Relaxed point defects in Sc3Cu3Sb4 (I-43d)

Each is one defect in a periodic cell, named by the atoms that it adds and removes. Nearby atoms may have rearranged, and its site needn't be the most stable one. Unless it was free, the lattice is the bulk crystal's, which may come from another functional.

Cu in place of one Sc atom (Cu25Sb32Sc23, charge -2), relaxed in r2SCAN:
80
Lattice="-9.2829 -9.2829 0 -9.2829 0 -9.2829 0 -9.2829 -9.2829" pbc="T T T"
Sb -17.865 -17.801 -17.833
Sb -12.355 -10.879 -16.982
Cu -10.466 -9.278 -16.27
Sc -12.777 -13.969 -16.242
Sb -15.514 -15.533 -15.528
Cu -13.936 -11.614 -15.083
Sc -9.268 -6.979 -15.07
Sb -10.016 -13.182 -14.65
Sb -8.591 -10.054 -14.661
Cu -6.95 -8.177 -14.032
Cu -11.595 -15.07 -13.943
Sc -16.254 -12.798 -13.925
Sc -11.611 -10.438 -13.92
Sb -13.199 -13.196 -13.194
Sb -14.658 -10.015 -13.19
Sb -5.378 -10.006 -13.205
Sc -13.937 -16.263 -12.795
Cu -9.316 -11.607 -12.74
Sb -10.877 -16.984 -12.352
Sb -7.705 -6.236 -12.36
Sb -10.856 -7.703 -12.342
Sc -8.089 -9.28 -11.651
Cu -15.091 -13.918 -11.621
Sc -10.483 -13.933 -11.602
Cu -12.763 -9.295 -11.627
Cu -3.479 -9.309 -11.613
Sc -10.469 -4.654 -11.601
Sb -7.701 -12.341 -10.873
Sb -10.88 -10.871 -10.855
Sb -16.965 -12.315 -10.836
Cu -9.301 -16.245 -10.465
Sc -13.93 -11.59 -10.375
Sc -4.64 -11.609 -10.41
Cu -9.275 -6.965 -10.441
Sb -13.193 -14.656 -10.017
Sb -14.652 -8.564 -10.005
Sb -5.38 -8.551 -10.038
Sb -13.195 -5.393 -10.002
Sc -6.952 -15.094 -9.274
Cu -11.574 -12.776 -9.288
Cu -6.967 -10.448 -9.311
Sc -11.622 -8.159 -9.268
Sc -2.331 -8.13 -9.291
Sc -6.969 -5.761 -9.274
Cu -11.59 -3.487 -9.297
Cu -16.229 -10.398 -9.187
Sb -10.012 -14.67 -8.554
Sb -8.538 -8.552 -8.557
Sb -10.025 -5.383 -8.547
Sc -9.279 -11.611 -8.097
Cu -13.933 -7.05 -8.083
Cu -4.655 -6.967 -8.131
Sc -9.263 -2.318 -8.084
Sb -6.227 -12.35 -7.702
Sb -12.304 -10.861 -7.722
Sb -6.23 -3.054 -7.676
Cu -8.127 -13.942 -6.976
Cu -10.417 -9.271 -6.971
Sc -5.832 -9.285 -6.965
Cu -15.086 -9.229 -6.962
Cu -8.131 -4.666 -6.965
Sc -3.492 -4.593 -6.962
Sb -12.308 -7.706 -6.197
Sb -3.069 -7.693 -6.236
Sb -6.22 -6.214 -6.229
Cu -4.657 -2.222 -5.852
Sc -9.28 -6.958 -5.746
Sb -10.02 -13.194 -5.37
Sb -8.536 -10.017 -5.357
Cu -2.336 -5.805 -4.661
Sc -11.617 -10.431 -4.636
Cu -6.936 -8.112 -4.65
Sc -6.967 -3.432 -4.646
Sb -3.903 -3.884 -3.932
Cu -9.266 -11.616 -3.464
Sc -4.633 -6.959 -3.437
Sb -7.696 -6.217 -3.056
Sc -8.06 -9.279 -2.269
Cu -5.793 -4.622 -2.345
Sb -1.573 -1.59 -1.582

One Cu vacancy (Cu47Sb64Sc48, charge -1), relaxed in r2SCAN:
159
Lattice="9.2829 9.2829 -9.2829 9.2829 9.2829 9.2829 9.2829 -9.2829 -9.2829" pbc="T T T"
Sb 19.3 0.737 -17.826
Cu 17.401 -0.002 -16.241
Sb 15.502 1.582 -15.503
Sc 18.568 2.318 -15.082
Sc 16.241 -1.167 -13.921
Cu 16.245 3.48 -13.919
Sb 14.651 -3.9 -13.187
Sb 14.657 5.375 -13.185
Sc 13.909 2.31 -12.772
Sb 16.983 1.583 -12.336
Sb 20.155 3.058 -12.344
Cu 12.757 -4.641 -11.592
Cu 15.082 0 -11.598
Cu 12.764 4.636 -11.595
Sc 17.426 4.645 -11.6
Cu 22.047 4.646 -11.602
Sb 10.86 -3.058 -10.86
Sb 10.869 6.227 -10.859
Sb 20.139 6.225 -10.86
Sb 16.977 7.686 -10.864
Sc 13.924 -2.328 -10.443
Cu 18.57 2.327 -10.442
Sc 13.934 6.956 -10.403
Sc 23.197 6.964 -10.425
Sb 13.184 0.733 -10.018
Sb 14.665 3.897 -10.022
Sc 11.615 -5.819 -9.274
Cu 11.604 -1.165 -9.276
Sc 16.246 1.174 -9.282
Sc 11.602 3.477 -9.284
Sc 20.882 3.49 -9.28
Cu 16.247 5.793 -9.275
Cu 11.608 8.123 -9.267
Cu 20.86 8.126 -9.272
Sb 8.549 -5.379 -8.548
Sb 10.015 0.732 -8.548
Sb 8.548 3.899 -8.543
Sb 17.84 3.911 -8.537
Sb 19.229 9.997 -8.519
Sc 9.279 -2.327 -8.122
Cu 13.922 2.322 -8.125
Sc 9.285 6.953 -8.117
Sc 18.509 7.043 -8.007
Sb 12.34 -3.065 -7.694
Sb 15.508 -1.587 -7.698
Sb 12.35 6.225 -7.687
Sb 21.605 6.236 -7.69
Sb 15.583 7.726 -7.677
Sb 24.788 7.7 -7.702
Cu 10.439 -4.646 -6.952
Cu 8.119 -0.002 -6.958
Sc 12.776 -0.001 -6.965
Cu 17.402 -0.002 -6.96
Cu 10.441 4.643 -6.95
Sc 15.063 4.649 -6.974
Sc 12.82 9.28 -6.958
Sc 22.001 9.283 -6.959
Cu 19.724 4.647 -6.944
Sb 15.506 1.586 -6.226
Sb 12.342 3.058 -6.225
Sb 15.579 10.838 -6.248
Sb 12.348 12.335 -6.228
Sb 21.606 12.325 -6.23
Sc 18.506 11.516 -5.924
Cu 13.924 -2.316 -5.8
Sc 9.279 2.316 -5.794
Sc 18.569 2.318 -5.806
Cu 13.956 6.971 -5.805
Cu 23.204 6.974 -5.805
Sb 8.541 -3.903 -5.374
Sb 10.022 -0.735 -5.379
Sb 8.542 5.375 -5.369
Sb 17.832 5.378 -5.364
Sb 10.023 8.544 -5.38
Sb 19.229 8.569 -5.409
Sc 16.307 8.236 -4.73
Sc 11.602 -3.471 -4.637
Sc 6.958 -1.158 -4.638
Sc 16.247 -1.166 -4.64
Cu 11.61 1.158 -4.643
Cu 6.956 3.478 -4.632
Cu 16.245 3.481 -4.642
Sc 11.617 5.827 -4.647
Sc 20.879 5.85 -4.635
Cu 11.609 10.438 -4.644
Cu 20.856 10.438 -4.645
Cu 16.245 12.767 -4.649
Sb 14.661 -3.899 -3.904
Sb 3.905 -0.743 -3.897
Sb 13.191 -0.738 -3.9
Sb 14.667 5.382 -3.901
Sb 13.208 8.553 -3.917
Sb 22.462 8.553 -3.907
Cu 9.283 -2.309 -3.482
Sc 4.644 2.314 -3.463
Sc 13.924 2.317 -3.474
Cu 9.282 6.967 -3.481
Cu 18.566 6.976 -3.48
Sc 13.934 11.607 -3.521
Sb 16.982 1.579 -3.057
Sb 10.863 3.058 -3.067
Sb 20.151 3.056 -3.056
Sb 16.978 10.874 -3.06
Sb 20.139 12.345 -3.063
Sb 7.69 1.572 -3.047
Cu 5.798 -0.008 -2.301
Sc 10.454 0.008 -2.315
Cu 15.082 -0.003 -2.306
Sc 8.127 4.632 -2.319
Cu 12.757 4.636 -2.323
Sc 17.41 4.649 -2.327
Sc 10.441 9.285 -2.325
Cu 15.085 9.29 -2.325
Sc 19.731 9.273 -2.331
Sc 17.424 13.92 -2.33
Sb 10.865 6.225 -1.584
Sb 7.701 7.697 -1.58
Sb 16.976 7.705 -1.591
Sb 16.985 16.977 -1.583
Cu 9.286 2.31 -1.168
Cu 18.566 2.321 -1.163
Sc 13.929 6.961 -1.176
Cu 18.566 11.598 -1.163
Sb 3.919 0.727 -0.716
Sb 13.177 0.729 -0.727
Sb 5.386 3.895 -0.737
Sb 14.657 3.899 -0.737
Sb 13.184 10.023 -0.74
Sb 14.662 13.19 -0.74
Sc 16.242 1.174 -0.001
Sc 11.596 3.433 -0.007
Cu 6.964 5.795 0.006
Cu 16.244 5.799 -0.001
Cu 11.61 8.119 0.002
Sc 16.239 10.448 -0.001
Cu 16.251 15.08 0.002
Sc 7.026 1.045 0.094
Sb 8.555 3.898 0.725
Sb 10.019 10.018 0.736
Cu 4.663 2.312 1.168
Cu 13.921 2.315 1.164
Sc 9.286 6.954 1.169
Cu 13.921 11.612 1.156
Sb 12.344 6.215 1.582
Sb 15.506 7.698 1.584
Sc 5.776 4.628 2.33
Cu 10.442 4.633 2.319
Sc 15.076 4.635 2.316
Sc 12.779 9.283 2.318
Sc 15.076 13.928 2.323
Sb 15.503 10.868 3.059
Sb 12.345 12.343 3.062
Cu 13.921 6.96 3.483
Sb 8.552 5.37 3.9
Sb 10.022 8.546 3.904
Sc 11.597 5.799 4.641
Cu 11.612 10.44 4.643
Cu 9.285 6.963 5.8
Sc 10.444 9.278 6.964
